Relaxed structures: TiMoCu

Biaxial strain was applied to TiMoCu in the (100) plane. Positive strain is tensile. Indices refer to the conventional cell of the ordered crystal (P4/nmm). The atoms and the rest of the lattice relaxed, so that the only stress is the imposed one.

TiMoCu (P4/nmm), -1.5% biaxial strain in the (100) plane, relaxed in r2SCAN:
{"group": "Pmmn", "origin": 2, "cell": {"a": 3.089, "b": 3.175, "c": 8.696}, "sites": [["Cu", "2b", 0.25, 0.75, 0.9285], ["Mo", "2b", 0.25, 0.75, 0.5867], ["Ti", "2b", 0.25, 0.75, 0.231]]}

TiMoCu (P4/nmm), -1.5% biaxial strain in the (100) plane, relaxed in PBEsol:
{"group": "Pmmn", "origin": 2, "cell": {"a": 3.07, "b": 3.157, "c": 8.631}, "sites": [["Cu", "2b", 0.25, 0.75, 0.9282], ["Mo", "2b", 0.25, 0.75, 0.5871], ["Ti", "2b", 0.25, 0.75, 0.2313]]}

TiMoCu (P4/nmm), -0.75% biaxial strain in the (100) plane, relaxed in r2SCAN:
{"group": "Pmmn", "origin": 2, "cell": {"a": 3.113, "b": 3.155, "c": 8.762}, "sites": [["Cu", "2b", 0.25, 0.75, 0.9285], ["Mo", "2b", 0.25, 0.75, 0.5864], ["Ti", "2b", 0.25, 0.75, 0.2314]]}

TiMoCu (P4/nmm), -0.75% biaxial strain in the (100) plane, relaxed in PBEsol:
{"group": "Pmmn", "origin": 2, "cell": {"a": 3.093, "b": 3.136, "c": 8.696}, "sites": [["Cu", "2b", 0.25, 0.75, 0.9283], ["Mo", "2b", 0.25, 0.75, 0.5868], ["Ti", "2b", 0.25, 0.75, 0.2317]]}

TiMoCu (P4/nmm), +0.75% biaxial strain in the (100) plane, relaxed in r2SCAN:
{"group": "Pmmn", "origin": 2, "cell": {"a": 3.118, "b": 3.16, "c": 8.895}, "sites": [["Cu", "2b", 0.25, 0.75, 0.9286], ["Mo", "2b", 0.25, 0.75, 0.5857], ["Ti", "2b", 0.25, 0.75, 0.2323]]}

TiMoCu (P4/nmm), +0.75% biaxial strain in the (100) plane, relaxed in PBEsol:
{"group": "Pmmn", "origin": 2, "cell": {"a": 3.098, "b": 3.14, "c": 8.828}, "sites": [["Cu", "2b", 0.25, 0.75, 0.9283], ["Mo", "2b", 0.25, 0.75, 0.5861], ["Ti", "2b", 0.25, 0.75, 0.2326]]}

TiMoCu (P4/nmm), +1.5% biaxial strain in the (100) plane, relaxed in r2SCAN:
{"group": "Pmmn", "origin": 2, "cell": {"a": 3.1, "b": 3.183, "c": 8.961}, "sites": [["Cu", "2b", 0.25, 0.75, 0.9285], ["Mo", "2b", 0.25, 0.75, 0.5853], ["Ti", "2b", 0.25, 0.75, 0.2329]]}

TiMoCu (P4/nmm), +1.5% biaxial strain in the (100) plane, relaxed in PBEsol:
{"group": "Pmmn", "origin": 2, "cell": {"a": 3.079, "b": 3.163, "c": 8.893}, "sites": [["Cu", "2b", 0.25, 0.75, 0.9283], ["Mo", "2b", 0.25, 0.75, 0.5857], ["Ti", "2b", 0.25, 0.75, 0.2331]]}

TiMoCu (P4/nmm), +1.5% biaxial strain in the (100) plane, other dimensions held, relaxed in r2SCAN:
{"group": "Pmmn", "origin": 2, "cell": {"a": 3.136, "b": 3.183, "c": 8.961}, "sites": [["Cu", "2b", 0.25, 0.75, 0.9283], ["Mo", "2b", 0.25, 0.75, 0.5852], ["Ti", "2b", 0.25, 0.75, 0.233]]}

TiMoCu (P4/nmm), +1.5% biaxial strain in the (100) plane, other dimensions held, relaxed in PBEsol:
{"group": "Pmmn", "origin": 2, "cell": {"a": 3.116, "b": 3.163, "c": 8.893}, "sites": [["Cu", "2b", 0.25, 0.75, 0.9281], ["Mo", "2b", 0.25, 0.75, 0.5856], ["Ti", "2b", 0.25, 0.75, 0.2332]]}
